Relaxed point defects in BN2S2OF7 (P21/m)

Each is one defect in a periodic cell, named by the atoms that it adds and removes. Nearby atoms may have rearranged, and its site needn't be the most stable one. Unless it was free, the lattice is the bulk crystal's, which may come from another functional.

One B vacancy (B7F56N16O8S16, net moment 1 μB), relaxed in r2SCAN+rVV10:
103
Lattice="-3.0618 7.6427 -7.5437 -3.0618 -7.6427 -7.5437 -17.6598 0 -15.108" pbc="T T T"
F -20.685 0.638 -27.024
S -20.496 1.831 -26.097
N -21.79 1.928 -25.32
F -20.54 -1.031 -24.618
F -20.788 -3.313 -24.509
B -21.087 5.84 -23.966
B -20.983 -2.091 -23.847
F -17.577 0.77 -23.611
N -20.697 1.913 -22.943
N -20.085 -2.179 -22.539
F -19.604 -5.593 -21.872
F -18.447 4.713 -21.914
S -19.624 5.667 -21.605
S -19.16 -1.982 -21.502
F -18.248 -0.745 -21.537
F -18.004 -3 -21.444
F -19.104 2.007 -21.168
F -14.757 1.069 -20.408
N -13.754 -1.817 -20.09
N -19.528 -2.018 -19.952
O -16.309 -1.836 -19.69
F -17.585 -4.751 -19.637
F -17.352 0.824 -19.543
F -17.386 3.104 -19.516
S -14.992 -1.864 -19.217
S -17.413 1.955 -18.541
S -11.811 1.998 -18.498
F -15.057 4.655 -18.537
F -14.762 -3.041 -18.283
F -14.769 -0.777 -18.18
O -16.148 -5.782 -18.006
N -13.084 1.831 -17.677
O -16.288 1.959 -17.706
F -11.86 -1.08 -17.384
F -17.428 -2.79 -17.209
F -12.034 4.561 -16.864
F -17.545 -0.522 -16.805
F -11.772 -3.277 -16.731
B -12.131 -1.983 -16.354
F -8.606 0.767 -16.331
B -12.527 5.742 -16.33
F -13.904 5.713 -16.235
S -13.404 -5.811 -16.061
S -13.114 1.858 -16.106
F -13.45 -1.923 -15.983
F -14.365 -4.617 -15.942
F -14.146 0.731 -15.871
F -14.15 2.983 -15.861
N -11.931 1.85 -15.322
N -12.417 -5.992 -15.073
N -11.244 -1.573 -15.117
N -11.967 5.886 -14.84
F -9.771 4.668 -14.421
F -10.187 -5.609 -14.28
F -15.682 -0.685 -14.258
F -9.326 -2.952 -14.193
S -10.283 -1.754 -14.103
F -9.175 -0.691 -14.071
S -10.74 5.828 -14.129
B -11.49 -5.612 -13.855
F -10.051 1.978 -13.862
B -11.427 1.977 -13.825
F -11.881 -4.356 -13.397
F -11.929 3.162 -13.289
F -11.918 0.887 -13.113
O -13.203 -1.793 -12.702
N -10.609 -1.792 -12.553
F -6.307 -0.193 -12.581
N -5.104 -2.242 -12.519
F -5.894 2.66 -12.478
F -8.864 -6.727 -12.013
O -7.743 -1.906 -11.966
S -12.006 -1.818 -11.973
F -9.032 -4.469 -11.861
F -8.755 0.791 -11.752
S -6.365 -1.69 -11.699
F -8.684 3.048 -11.66
F -11.985 -0.728 -10.913
F -6.151 -2.912 -10.662
S -8.686 1.867 -10.687
F -6.421 4.747 -10.75
F -5.949 -0.765 -10.507
O -7.462 -5.604 -10.411
N -10.073 1.89 -10.079
O -7.479 1.808 -9.979
F -9.037 -0.793 -9.502
F -4.804 5.817 -9.009
S -4.491 -5.754 -8.905
F -5.495 -4.604 -8.715
S -4.216 1.933 -8.633
F -5.21 3.093 -8.461
F -5.261 0.828 -8.425
F -4.614 -1.941 -8.327
N -3.1 5.578 -7.367
F -6.634 -0.712 -6.839
B -2.784 1.767 -6.266
N -3.141 -5.282 -6.222
F -3.112 0.45 -5.922
F -3.596 2.66 -5.603
O -4.443 -1.975 -5.138
S -3.296 -1.884 -4.337
F -3.314 -0.642 -3.465
N -1.203 1.905 -2.92
